Relaxed structures: P63/mmc Hf(0001) on Pmn21 AgCd2GaS4(110)

8 cells of Hf(0001) on 1 of AgCd2GaS4(110), with [11-20] along [001]; the film is strained by +3.8% and −3.2% in the plane and −0.4% along its normal. The learned potential PET-MAD placed the film on the substrate, for up to three pairs of terminations. DFT then relaxed up to 6 Å on each side of the interface, with the rest of the substrate held and the rest of the film rigid, and the same atoms of each slab alone.

The interface (10 Ag, 20 Cd, 10 Ga, 40 Hf and 40 S atoms), relaxed in r2SCAN+rVV10:
120
Lattice="6.6091 0 0 0 10.6688 0 0 0 50.4" pbc="T T F"
S 2.608 1.434 6.704
S 5.817 4.287 7.157
Ag 0.316 2.09 7.272
Cd 3.55 3.474 7.661
S 2.611 8.671 7.902
Ga 3.265 0.118 8.392
S 5.586 0.179 8.406
Cd 0.244 8.737 8.532
Ga 6.561 4.816 9.188
S 2.227 4.896 9.249
S 5.804 6.901 9.79
Cd 3.289 7.12 9.756
S 2.552 0.924 10.438
Cd 0.01 1.098 10.551
S 5.823 3.457 10.888
Ag 3.278 3.331 10.973
Ag 0.008 7.913 11.942
S 2.542 7.794 12.082
Cd 3.335 10.179 12.381
S 5.872 10.296 12.49
Cd 0.03 4.174 13.171
S 2.567 4.301 13.268
Ga 3.316 6.408 13.716
S 5.591 6.4 13.725
Ga 0.011 0.412 14.496
S 2.287 0.42 14.487
S 5.872 2.519 14.944
Cd 3.335 2.646 15.041
S 2.567 7.193 15.722
Cd 0.03 7.31 15.831
S 5.847 9.694 16.13
Ag 3.312 9.575 16.27
Ag 0.008 3.448 17.205
S 2.542 3.329 17.346
Cd 3.335 5.713 17.644
S 5.872 5.83 17.753
Cd 0.03 10.377 18.434
S 2.567 10.504 18.532
Ga 3.316 1.943 18.979
S 5.591 1.935 18.989
Ga 0.011 6.615 19.759
S 2.287 6.623 19.75
S 5.872 8.722 20.207
Cd 3.335 8.849 20.305
S 2.567 2.727 20.985
Cd 0.03 2.844 21.095
S 5.847 5.229 21.393
Ag 3.312 5.11 21.533
Ag 0.008 9.651 22.468
S 2.542 9.532 22.609
Cd 3.335 1.248 22.907
S 5.872 1.365 23.017
Cd 0.03 5.912 23.697
S 2.567 6.039 23.795
Ga 3.316 8.146 24.242
S 5.591 8.138 24.252
Ga 0.011 2.149 25.023
S 2.287 2.157 25.013
S 5.872 4.256 25.47
Cd 3.335 4.383 25.568
S 2.567 8.931 26.248
Cd 0.03 9.047 26.358
S 5.847 0.763 26.656
Ag 3.312 0.644 26.796
Ag 0.044 5.452 27.701
S 2.556 5.108 27.799
Cd 3.273 7.461 28.251
S 5.8 7.802 28.444
Cd 0.252 2.018 28.508
S 2.619 1.565 29.057
S 5.622 3.894 29.433
Ga 3.245 3.826 29.724
S 2.255 8.061 30.623
Ga 6.565 8.103 30.575
Cd 2.465 0.265 31.234
Cd 0.656 3.516 31.393
Ag 2.618 5.548 31.553
S 5.994 10.011 31.878
S 5.8 6.405 31.967
S 4.398 2.305 32.152
Hf 2.542 8.296 33.359
Hf 4.163 0.304 33.705
Hf 2.536 3.104 33.682
Hf 0.924 0.365 33.755
Hf 0.884 5.754 33.862
Hf 4.187 5.77 33.884
Hf 5.853 8.295 33.866
Hf 5.923 3.029 33.955
Hf 0.993 9.11 36.145
Hf 5.829 1.008 36.198
Hf 2.568 1.169 36.177
Hf 4.142 3.789 36.237
Hf 2.547 6.506 36.247
Hf 4.098 9.111 36.153
Hf 0.98 3.792 36.257
Hf 5.856 6.411 36.293
Hf 0.896 0.343 38.738
Hf 4.201 0.343 38.738
Hf 2.549 3.01 38.738
Hf 5.853 3.01 38.738
Hf 0.896 5.677 38.738
Hf 4.201 5.677 38.738
Hf 2.549 8.344 38.738
Hf 5.853 8.344 38.738
Hf 2.543 1.149 41.291
Hf 5.848 1.149 41.291
Hf 0.891 3.816 41.291
Hf 4.195 3.816 41.291
Hf 2.543 6.483 41.291
Hf 5.848 6.483 41.291
Hf 0.891 9.15 41.291
Hf 4.195 9.15 41.291
Hf 0.89 0.353 43.697
Hf 4.195 0.353 43.697
Hf 2.542 3.02 43.697
Hf 5.847 3.02 43.697
Hf 0.89 5.687 43.697
Hf 4.195 5.687 43.697
Hf 2.542 8.355 43.697
Hf 5.847 8.355 43.697

The slab of Pmn21 AgCd2GaS4(110) alone (10 Ag, 20 Cd, 10 Ga and 40 S atoms), relaxed in r2SCAN+rVV10:
80
Lattice="6.6091 0 0 0 10.6688 0 0 0 38.4" pbc="T T F"
S 2.608 1.434 6.535
S 5.817 4.287 6.989
Ag 0.316 2.09 7.103
Cd 3.55 3.474 7.492
S 2.611 8.671 7.733
Ga 3.265 0.118 8.223
S 5.586 0.179 8.237
Cd 0.244 8.737 8.363
Ga 6.561 4.816 9.019
S 2.227 4.896 9.08
S 5.804 6.901 9.621
Cd 3.289 7.12 9.588
S 2.552 0.924 10.27
Cd 0.01 1.098 10.382
S 5.823 3.457 10.719
Ag 3.278 3.331 10.804
Ag 0.008 7.913 11.773
S 2.542 7.794 11.914
Cd 3.335 10.179 12.212
S 5.872 10.296 12.321
Cd 0.03 4.174 13.002
S 2.567 4.301 13.1
Ga 3.316 6.408 13.547
S 5.591 6.4 13.557
Ga 0.011 0.412 14.327
S 2.287 0.42 14.318
S 5.872 2.519 14.775
Cd 3.335 2.646 14.873
S 2.567 7.193 15.553
Cd 0.03 7.31 15.662
S 5.847 9.694 15.961
Ag 3.312 9.575 16.101
Ag 0.008 3.448 17.036
S 2.542 3.329 17.177
Cd 3.335 5.713 17.475
S 5.872 5.83 17.585
Cd 0.03 10.377 18.265
S 2.567 10.504 18.363
Ga 3.316 1.943 18.81
S 5.591 1.935 18.82
Ga 0.011 6.615 19.591
S 2.287 6.623 19.581
S 5.872 8.722 20.038
Cd 3.335 8.849 20.136
S 2.567 2.727 20.816
Cd 0.03 2.844 20.926
S 5.847 5.229 21.224
Ag 3.312 5.11 21.364
Ag 0.008 9.651 22.3
S 2.542 9.532 22.44
Cd 3.335 1.248 22.738
S 5.872 1.365 22.848
Cd 0.03 5.912 23.528
S 2.567 6.039 23.626
Ga 3.316 8.146 24.073
S 5.591 8.138 24.083
S 2.287 2.157 24.844
Ga 0.011 2.149 24.854
S 5.872 4.256 25.301
Cd 3.335 4.383 25.399
S 2.567 8.931 26.079
Cd 0.03 9.047 26.189
S 5.847 0.763 26.487
Ag 3.312 0.644 26.628
Ag 6.576 5.219 27.6
S 2.513 5.105 27.678
Cd 3.314 7.46 28.021
S 5.853 7.634 28.131
Cd 6.59 1.439 28.813
S 2.492 1.666 28.779
S 5.525 3.658 29.326
Ga 3.251 3.747 29.379
Cd 3.537 10.489 30.02
S 2.27 8.384 30.16
Ga 6.558 8.45 30.175
S 5.899 10.563 30.666
Cd 0.236 5.094 30.906
Ag 3.614 6.473 31.297
S 2.5 4.281 31.408
S 5.902 7.133 31.865

The strained slab of P63/mmc Hf(0001) alone (40 Hf atoms), relaxed in r2SCAN+rVV10:
40
Lattice="6.6091 0 0 0 10.6688 0 0 0 23.04" pbc="T T F"
Hf 0.912 0.229 6.614
Hf 4.21 0.229 6.613
Hf 2.561 2.897 6.614
Hf 5.865 2.896 6.612
Hf 0.906 5.563 6.613
Hf 4.216 5.564 6.614
Hf 2.56 8.23 6.612
Hf 5.867 8.231 6.614
Hf 2.561 1.027 8.968
Hf 5.865 1.026 8.965
Hf 0.908 3.693 8.967
Hf 4.214 3.694 8.967
Hf 2.561 6.36 8.965
Hf 5.866 6.361 8.968
Hf 0.909 9.028 8.967
Hf 4.213 9.028 8.966
Hf 0.909 0.262 11.521
Hf 4.214 0.262 11.521
Hf 2.562 2.93 11.521
Hf 5.866 2.93 11.521
Hf 0.909 5.597 11.521
Hf 4.214 5.597 11.521
Hf 2.562 8.264 11.521
Hf 5.866 8.264 11.521
Hf 2.556 1.069 14.074
Hf 5.861 1.069 14.074
Hf 0.904 3.736 14.074
Hf 4.208 3.736 14.074
Hf 2.556 6.403 14.074
Hf 5.861 6.403 14.074
Hf 0.904 9.07 14.074
Hf 4.208 9.07 14.074
Hf 0.903 0.273 16.48
Hf 4.208 0.273 16.48
Hf 2.555 2.94 16.48
Hf 5.86 2.94 16.48
Hf 0.903 5.607 16.48
Hf 4.208 5.607 16.48
Hf 2.555 8.274 16.48
Hf 5.86 8.274 16.48
